Relaxed surfaces of La2O3 (Pbcn)

Miller indices refer to the conventional cell with roughly a = 8.9 Å, b = 6.1 Å, c = 6.2 Å. A slab's termination, or an adsorbate's site, needn't be the most stable one. Unless it was free, the lattice is the bulk crystal's, which may come from another functional.

A (100) slab (16 La and 24 O atoms), relaxed in r2SCAN:
40
Lattice="6.1895 0 0 0 6.2479 0 0 0 31.6208" pbc="T T F"
O 0.602 2.349 7.999
O 5.588 5.473 7.999
La 1.44 0.174 8.136
La 4.75 3.298 8.136
O 3.325 1.589 9.057
O 2.864 4.712 9.057
La 1.596 2.994 10.12
La 4.593 6.118 10.12
O 0.729 0.56 10.384
O 5.461 3.684 10.384
O 3.769 0.683 12.274
O 2.421 3.807 12.274
La 4.645 2.993 12.541
La 1.544 6.117 12.541
O 0.24 1.592 13.57
O 5.949 4.716 13.57
La 4.662 0.187 14.623
La 1.527 3.311 14.623
O 3.758 2.499 14.888
O 2.431 5.623 14.888
O 0.663 2.499 16.733
O 5.526 5.623 16.733
La 1.568 0.187 16.998
La 4.622 3.311 16.998
O 3.335 1.592 18.051
O 2.854 4.716 18.051
La 1.551 2.993 19.08
La 4.639 6.117 19.08
O 0.674 0.683 19.347
O 5.516 3.807 19.347
O 3.824 0.56 21.237
O 2.366 3.684 21.237
La 4.691 2.994 21.501
La 1.499 6.118 21.501
O 0.231 1.589 22.564
O 5.959 4.712 22.564
La 4.534 0.174 23.485
La 1.655 3.298 23.485
O 3.696 2.349 23.622
O 2.493 5.473 23.622

A (001) slab (32 La and 48 O atoms), relaxed in r2SCAN:
80
Lattice="8.9214 0 0 0 12.3789 0 0 0 28.1358" pbc="T T F"
O 3.319 8.629 8.389
O 0.99 11.698 8.374
O 5.649 5.523 8.942
O 7.707 8.458 9.032
O 7.574 2.362 9.133
La 0.913 1.422 9.231
La 3.151 10.75 9.221
O 5.763 11.483 9.233
La 3.519 4.593 9.308
La 1.222 7.725 9.262
La 5.367 7.811 9.479
La 8.048 10.667 9.493
La 5.557 1.273 9.649
O 1.243 3.922 9.604
La 7.743 4.597 9.685
O 3.187 0.912 9.883
O 3.001 6.471 10.363
O 1.331 9.627 10.381
O 0.061 6.439 10.902
O 0.126 0.256 11.049
O 4.336 3.45 11.011
O 4.334 9.501 10.99
O 5.768 6.98 11.828
O 5.743 0.848 11.883
O 7.596 3.957 11.88
O 7.623 10.061 11.882
La 1.222 4.86 12.265
La 3.343 1.651 12.367
La 3.393 7.891 12.442
La 7.903 7.787 12.516
La 0.959 10.905 12.542
La 5.499 10.906 12.5
La 7.945 1.696 12.639
La 5.416 4.772 12.715
O 1.28 2.593 13.065
O 3.127 11.789 13.116
O 3.195 5.642 13.326
O 1.295 8.684 13.288
O 0.049 6.075 13.94
O 4.384 2.967 14.065
O 4.537 9.156 14.07
O 8.872 12.264 14.195
O 7.626 2.494 14.848
O 5.727 11.832 14.809
O 5.794 5.6 15.02
O 7.641 8.783 15.071
La 3.506 10.962 15.421
La 0.976 7.885 15.497
La 1.019 1.598 15.619
La 3.422 4.717 15.635
La 7.962 4.715 15.594
La 5.528 1.701 15.694
La 5.579 7.84 15.768
La 7.7 11.05 15.871
O 3.154 0.79 16.307
O 1.298 3.871 16.254
O 3.178 7.037 16.253
O 1.325 10.146 16.255
O 4.587 3.311 17.146
O 8.795 6.445 17.086
O 4.585 9.64 17.125
O 8.86 0.25 17.233
O 5.921 0.281 17.772
O 7.59 3.438 17.755
O 5.734 7.102 18.252
La 3.364 7.463 18.487
O 7.678 10.111 18.532
La 1.179 10.787 18.451
La 0.873 4.478 18.643
La 3.554 1.622 18.657
La 5.403 10.783 18.827
La 7.699 1.536 18.874
La 5.77 4.56 18.915
O 3.158 5.294 18.903
La 8.008 7.611 18.905
O 1.347 8.552 19.003
O 1.214 2.269 19.104
O 3.273 11.712 19.194
O 5.602 2.44 19.747
O 7.931 5.509 19.762

A (011) slab (24 La and 36 O atoms), relaxed in r2SCAN:
60
Lattice="8.7946 0 0 0 8.9214 0 0 0 28.783" pbc="T T F"
O 0.256 1.159 8.798
La 3.578 7.976 8.85
O 1.415 4.349 8.863
La 3.565 3.582 9.028
O 4.352 5.849 8.982
La 7.889 8.08 9.03
La 8.159 3.288 9.061
O 5.736 8.614 9.083
O 3.395 1.275 9.626
O 5.913 3.208 9.911
O 7.818 5.827 9.909
O 2.141 7.675 10.64
La 1.183 5.475 11.004
La 5.668 5.522 10.953
La 1.418 1.086 11.101
La 5.546 1.08 11.128
O 7.902 8.905 11.06
O 0.111 3.149 11.248
O 3.288 4.292 11.224
O 5.328 7.622 12.12
O 3.604 1.243 12.49
O 5.801 4.478 13.12
O 0.058 5.773 13.09
La 3.263 7.89 13.246
La 7.711 7.936 13.189
O 1.047 0.069 13.386
O 6.696 1.315 13.447
La 3.567 3.425 13.442
La 7.88 3.371 13.419
O 1.377 3.179 14.433
O 3.227 5.742 14.351
La 1.037 5.496 15.341
O 6.702 7.607 15.336
La 5.519 5.55 15.364
O 3.557 8.852 15.397
La 1.341 1.031 15.537
La 5.687 0.985 15.594
O 4.546 3.149 15.693
O 7.598 4.444 15.663
O 1 7.678 16.293
O 8.071 1.3 16.663
O 4.493 5.773 17.535
O 1.316 4.629 17.559
O 5.496 0.016 17.723
La 3.186 7.836 17.682
La 7.852 7.841 17.655
La 3.421 3.447 17.779
La 7.73 3.4 17.83
O 2.463 1.247 18.143
O 5.581 3.094 18.874
O 7.485 5.713 18.872
O 1.209 7.647 19.157
O 7.662 0.308 19.7
La 5.239 5.634 19.722
La 5.51 0.842 19.753
O 0.252 3.072 19.801
La 1.039 5.339 19.756
La 1.026 0.946 19.933
O 3.188 4.573 19.92
O 4.347 7.762 19.985
